Relaxed structures: Pm-3m SrTl(110) on Fm-3m CaO(100)

3 cells of SrTl(110) on 6 of CaO(100), with [1-11] along [011]; the film is strained by +2.9% and −3.0% in the plane and −0.1% along its normal. The learned potential PET-MAD placed the film on the substrate, for up to three pairs of terminations. DFT then relaxed up to 6 Å on each side of the interface, with the rest of the substrate held and the rest of the film rigid, and the same atoms of each slab alone.

The interface (48 Ca, 48 O, 15 Sr and 15 Tl atoms), relaxed in r2SCAN+rVV10:
126
Lattice="6.7783 0 0 0 10.1675 0 0 0 44.8" pbc="T T F"
Ca 1.696 1.692 6.852
Ca 5.085 1.692 6.852
O -0.001 3.386 6.883
O 3.389 3.386 6.883
Ca 1.696 5.081 6.852
Ca 5.085 5.081 6.852
O -0.001 6.775 6.883
O 3.389 6.775 6.883
Ca 1.696 8.47 6.852
Ca 5.085 8.47 6.852
O -0.001 10.165 6.883
O 3.389 10.165 6.883
O 1.694 1.694 9.228
O 5.083 1.694 9.228
Ca 0.001 3.388 9.218
Ca 3.39 3.388 9.218
O 1.694 5.084 9.228
O 5.083 5.084 9.228
Ca 0.001 6.777 9.218
Ca 3.39 6.777 9.218
O 1.694 8.473 9.228
O 5.083 8.473 9.228
Ca 0.001 10.166 9.218
Ca 3.39 10.166 9.218
O 0 0 11.61
O 3.389 0 11.61
Ca 1.695 1.695 11.61
Ca 5.084 1.695 11.61
O 0 3.389 11.61
O 3.389 3.389 11.61
Ca 1.695 5.084 11.61
Ca 5.084 5.084 11.61
O 0 6.778 11.61
O 3.389 6.778 11.61
Ca 1.695 8.473 11.61
Ca 5.084 8.473 11.61
Ca 0 0 14.007
Ca 3.389 0 14.007
O 1.695 1.695 14.007
O 5.084 1.695 14.007
Ca 0 3.389 14.007
Ca 3.389 3.389 14.007
O 1.695 5.084 14.007
O 5.084 5.084 14.007
Ca 0 6.778 14.007
Ca 3.389 6.778 14.007
O 1.695 8.473 14.007
O 5.084 8.473 14.007
O 0 0 16.403
O 3.389 0 16.403
Ca 1.695 1.695 16.403
Ca 5.084 1.695 16.403
O 0 3.389 16.403
O 3.389 3.389 16.403
Ca 1.695 5.084 16.403
Ca 5.084 5.084 16.403
O 0 6.778 16.403
O 3.389 6.778 16.403
Ca 1.695 8.473 16.403
Ca 5.084 8.473 16.403
Ca 0 0 18.799
Ca 3.389 0 18.799
O 1.695 1.695 18.799
O 5.084 1.695 18.799
Ca 0 3.389 18.799
Ca 3.389 3.389 18.799
O 1.695 5.084 18.799
O 5.084 5.084 18.799
Ca 0 6.778 18.799
Ca 3.389 6.778 18.799
O 1.695 8.473 18.799
O 5.084 8.473 18.799
O 3.423 0.011 21.199
Ca 1.707 1.7 21.168
Ca 5.094 1.693 21.212
O 0.016 3.397 21.176
O 3.391 3.385 21.207
Ca 1.696 5.083 21.196
Ca 5.085 5.083 21.158
O 0.001 6.782 21.207
O 3.376 6.77 21.176
Ca 1.685 8.467 21.168
Ca 5.076 8.474 21.212
O 6.748 10.155 21.198
O 1.684 1.712 23.413
O 5.087 5.082 23.378
O 1.71 8.452 23.414
Ca 0.02 3.419 23.513
Ca 3.375 6.747 23.512
Ca 3.318 0.032 23.578
Ca 0.076 10.132 23.577
O 5.187 1.688 23.731
Ca 3.442 3.37 23.656
Ca 6.73 6.795 23.658
O 4.985 8.477 23.729
O 1.697 5.083 23.783
Sr 5.77 1.748 26.394
Sr 1.702 5.081 26.4
Sr 4.404 8.412 26.404
Tl 5.09 5.082 26.609
Tl 2.479 1.526 26.658
Tl 0.913 8.653 26.66
Tl 0.493 3.299 29.206
Tl 2.957 6.822 29.213
Tl 5.133 10.15 29.324
Sr 3.892 3.392 29.424
Sr 6.333 6.75 29.42
Sr 1.74 10.15 29.516
Tl 2.85 1.686 32.236
Sr 6.239 1.686 32.236
Sr 1.72 5.075 32.236
Tl 5.109 5.075 32.236
Tl 0.591 8.464 32.236
Sr 3.98 8.464 32.236
Sr 3.982 3.378 35.027
Sr 6.242 6.767 35.027
Sr 1.723 10.156 35.027
Tl 0.599 3.379 35.245
Tl 2.859 6.769 35.245
Tl 5.118 10.158 35.245
Tl 2.856 1.68 37.785
Tl 5.116 5.069 37.785
Tl 0.597 8.458 37.785
Sr 6.243 1.68 38.061
Sr 1.724 5.069 38.061
Sr 3.983 8.458 38.061

The strained slab of Pm-3m SrTl(110) alone (15 Sr and 15 Tl atoms), relaxed in r2SCAN+rVV10:
30
Lattice="6.7783 0 0 0 10.1675 0 0 0 25.6" pbc="T T F"
Sr 6.266 1.669 6.978
Sr 1.749 5.061 6.973
Sr 4.005 8.451 6.979
Tl 2.878 1.671 7.238
Tl 5.139 5.061 7.238
Tl 0.618 8.445 7.238
Tl 0.618 3.373 9.797
Tl 2.876 6.759 9.798
Tl 5.135 10.152 9.799
Sr 4.003 3.369 10.012
Sr 6.262 6.76 10.013
Sr 1.742 10.148 10.012
Tl 2.868 1.678 12.801
Sr 6.257 1.678 12.801
Sr 1.738 5.067 12.801
Tl 5.127 5.067 12.801
Tl 0.608 8.456 12.801
Sr 3.997 8.456 12.801
Sr 4 3.37 15.593
Sr 6.26 6.759 15.593
Sr 1.741 10.148 15.593
Tl 0.617 3.371 15.81
Tl 2.877 6.761 15.81
Tl 5.136 10.15 15.81
Tl 2.874 1.672 18.351
Tl 5.133 5.061 18.351
Tl 0.615 8.45 18.351
Sr 6.261 1.672 18.627
Sr 1.742 5.061 18.627
Sr 4.001 8.45 18.627
